Computed properties of V4C2AsP3 (Pm)

V4C2AsP3 was derived from V2CAs2 (R-3m; itself a constructed crystal) by replacing 75% of the As by P in an ordered pattern.

rVV10: plane-wave DFT (our DFT code), gave the structure
r2SCAN+D3(BJ): meta-GGA DFT (our DFT code), relaxed for itself
BEEF-vdW: plane-wave DFT (VASP), relaxed for itself

Computing times, on virtual CPUs of a shared AMD EPYC server
Method | k-points | One run
rVV10 (our DFT code) | 11×6×4 | 66 s on 1 CPU
BEEF-vdW (VASP) | 11×6×4 | not given
r2SCAN+D3(BJ) (our DFT code) | 11×6×4 | 53 s on 1 CPU
PBEsol+DMFT (w2dynamics) | 12×8×4 | not given
One run is the wall time to compute the 10-atom cell from scratch, at fixed geometry with those k-points, plus any analysis of its bands, orbitals and charges, which differs between methods. DMFT's k-points and times are for primitive cells, which can have fewer atoms, and one run covers its bands and all the iterations of its loop.

The cell's proportions changed by 30% as it relaxed. The formation energy's elemental references include diamond-cubic C and orthorhombic P. BEEF-vdW is a GGA with nonlocal correlation for dispersion forces, fitted with surface chemistry in mind. The density of states is a broadened average over interpolated bands, and can be 20% or more from the value at the Fermi level itself. The geometry comes from the rVV10 functional, which tends to make lattice constants too large, by up to about 3%.

The crystal is monoclinic (Pm). Its primitive cell in JSON:
{"lattice_angstrom": [[3.0753, 0.0, 0.0], [0.0, -5.3152, -0.0194], [0.0, 1.7414, -7.6124]], "species": ["C", "C", "V", "V", "V", "V", "P", "P", "P", "As"], "fractional": [[0.0, 0.0001, 0.0004], [0.5, 0.5006, 0.002], [0.5, 0.126, 0.8572], [0.0, 0.6149, 0.8594], [0.5, 0.8822, 0.1462], [0.0, 0.3806, 0.1494], [0.0, 0.786, 0.3638], [0.5, 0.2814, 0.3687], [0.0, 0.2174, 0.6332], [0.5, 0.7109, 0.6196]]}

Property | rVV10 | r2SCAN+D3(BJ) | BEEF-vdW
Formation energy (eV/atom) | −0.342 | −0.508 | −0.393
Volume per atom (Å³) | 12.45 | 11.70 | 12.02
Density of states within 0.4 eV of E_F (states/eV per atom) | 0.49 | 0.41 | 0.48

It has no band gap in rVV10, and the states at the Fermi level are mainly V d. Dynamical mean-field theory (PBEsol+DMFT in w2dynamics; U = 4.9 eV and J = 0.64 eV on V d; a static U of 2 eV on As p and 2 eV on P p) describes the paramagnet at 600 K. Such results depend on U and J, and some true Mott insulators stay metals. The paramagnet is a Fermi liquid. It has a mass enhancement of 1.1 and no large unscreened d moment.

At 0 K, rVV10 finds it unstable against strain, though r2SCAN+D3(BJ) finds no imaginary vibration at the zone centre.